Relaxed structures: R-3m HgIn(11-20) on P-6m2 MoP(10-10)

3 cells of HgIn(11-20) on 8 of MoP(10-10), with [1-100] along [1-210]; the film is strained by +1.6% and −2.0% in the plane and +0.6% along its normal. The learned potential PET-MAD placed the film on the substrate, for up to three pairs of terminations. DFT then relaxed up to 6 Å on each side of the interface, with the rest of the substrate held and the rest of the film rigid, and the same atoms of each slab alone.

The interface (21 Hg, 21 In, 40 Mo and 40 P atoms), relaxed in r2SCAN+rVV10:
122
Lattice="0 6.4584 0 -12.7198 0 0 0 0 38.4" pbc="T T F"
Mo -9.541 3.227 6.652
Mo -6.361 3.227 6.652
Mo -3.181 3.227 6.652
Mo -0.001 3.227 6.652
Mo -9.541 6.456 6.652
Mo -6.361 6.456 6.652
Mo -3.181 6.456 6.652
Mo -0.001 6.456 6.652
P -11.131 1.611 7.355
P -7.951 1.611 7.355
P -4.771 1.611 7.355
P -1.591 1.611 7.355
P -11.131 4.84 7.355
P -7.951 4.84 7.355
P -4.771 4.84 7.355
P -1.591 4.84 7.355
Mo -9.541 1.614 9.259
Mo -6.361 1.614 9.259
Mo -3.181 1.614 9.259
Mo -0.001 1.614 9.259
Mo -9.541 4.843 9.259
Mo -6.361 4.843 9.259
Mo -3.181 4.843 9.259
Mo -0.001 4.843 9.259
P -11.133 0.001 10.185
P -7.953 0.001 10.185
P -4.773 0.001 10.185
P -1.593 0.001 10.185
P -11.133 3.23 10.185
P -7.953 3.23 10.185
P -4.773 3.23 10.185
P -1.593 3.23 10.185
Mo -9.54 0 12.051
Mo -6.36 0 12.051
Mo -3.18 0 12.051
Mo 0 0 12.051
Mo -9.54 3.229 12.051
Mo -6.36 3.229 12.051
Mo -3.18 3.229 12.051
Mo 0 3.229 12.051
P -11.13 1.615 12.983
P -7.95 1.615 12.983
P -4.77 1.615 12.983
P -1.59 1.615 12.983
P -11.13 4.844 12.983
P -7.95 4.844 12.983
P -4.77 4.844 12.983
P -1.59 4.844 12.983
Mo -9.542 1.62 14.843
Mo -6.36 1.61 14.846
Mo -3.18 1.621 14.847
Mo -0.001 1.61 14.846
Mo -9.542 4.838 14.845
Mo -6.361 4.849 14.846
Mo -3.18 4.839 14.847
Mo -0.001 4.849 14.846
P -11.125 0 15.775
P -7.96 0.001 15.772
P -4.767 0 15.772
P -1.593 0.001 15.77
P -11.141 3.228 15.776
P -7.95 3.229 15.767
P -4.771 3.23 15.775
P -1.585 3.229 15.778
Mo -12.716 0.008 17.591
Mo -9.55 0.002 17.615
Mo -6.359 0.003 17.589
Mo -3.184 0.008 17.606
Mo -12.714 3.222 17.62
Mo -9.555 3.223 17.591
Mo -6.363 3.228 17.603
Mo -3.185 3.233 17.605
P -7.95 1.622 18.613
P -1.594 1.62 18.631
P -11.136 4.841 18.635
P -7.95 4.837 18.615
P -4.777 4.851 18.629
P -1.588 4.863 18.622
P -11.133 1.609 18.708
P -4.77 1.619 18.661
In -8.924 3.215 20.6
In -0.965 0.095 20.709
Hg -7.363 0.089 20.78
Hg -2.385 3.36 20.838
In -4.874 1.673 21.339
Hg -11.511 4.633 21.274
In -4.996 4.849 21.253
Hg -11.037 1.341 21.602
Hg -6.985 3.256 22.812
In -9.177 5.804 22.847
Hg -2.998 6.343 22.796
In -0.492 2.906 22.944
In -9.457 2.381 24.233
Hg -7.02 0.564 24.402
Hg -3.083 2.657 24.366
In -0.651 0.229 24.488
Hg -11.326 4.629 24.486
In -5.061 4.855 24.511
Hg -11.374 1.498 26.281
In -5.014 1.498 26.281
Hg -7.134 3.651 26.281
In -0.774 3.651 26.281
In -9.254 5.803 26.281
Hg -2.894 5.803 26.281
In -0.773 0.42 28.049
In -9.253 2.573 28.049
In -5.013 4.726 28.049
Hg -7.132 0.421 28.053
Hg -2.892 2.573 28.053
Hg -11.372 4.726 28.053
In -5.008 1.486 29.845
In -0.768 3.639 29.845
In -9.248 5.792 29.845
Hg -11.364 1.487 29.882
Hg -7.124 3.64 29.882
Hg -2.884 5.793 29.882
In -0.765 0.411 31.618
In -9.245 2.564 31.618
In -5.005 4.717 31.618
Hg -7.125 0.411 31.769
Hg -2.885 2.564 31.769
Hg -11.364 4.717 31.769

The strained slab of R-3m HgIn(11-20) alone (21 Hg and 21 In atoms), relaxed in r2SCAN+rVV10:
42
Lattice="0 6.4584 0 -12.7198 0 0 0 0 25.6" pbc="T T F"
Hg -7.115 0.39 7.288
Hg -2.876 2.558 7.295
Hg -11.367 4.71 7.306
In -0.769 0.406 7.475
In -9.232 2.553 7.455
In -5.011 4.685 7.487
Hg -11.343 1.469 9.179
In -4.995 1.454 9.245
Hg -7.124 3.603 9.216
In -9.235 5.764 9.248
Hg -2.87 5.761 9.191
In -0.757 3.607 9.266
Hg -7.118 0.393 11.034
In -0.753 0.385 11.025
In -9.245 2.535 11.038
Hg -2.881 2.537 11.038
Hg -11.354 4.697 11.036
In -4.999 4.698 11.036
Hg -11.376 1.493 12.824
In -5.016 1.493 12.824
Hg -7.136 3.646 12.824
In -0.776 3.646 12.824
In -9.256 5.799 12.824
Hg -2.896 5.799 12.824
Hg -7.134 0.416 14.596
In -0.775 0.415 14.592
In -9.255 2.568 14.592
Hg -2.894 2.569 14.596
Hg -11.373 4.721 14.596
In -5.015 4.721 14.592
Hg -11.366 1.483 16.425
In -5.01 1.481 16.388
Hg -7.126 3.635 16.425
In -0.77 3.634 16.388
In -9.25 5.787 16.388
Hg -2.886 5.788 16.425
In -0.767 0.407 18.16
In -9.247 2.559 18.16
In -5.007 4.712 18.16
Hg -7.126 0.406 18.312
Hg -2.886 2.559 18.312
Hg -11.366 4.712 18.312
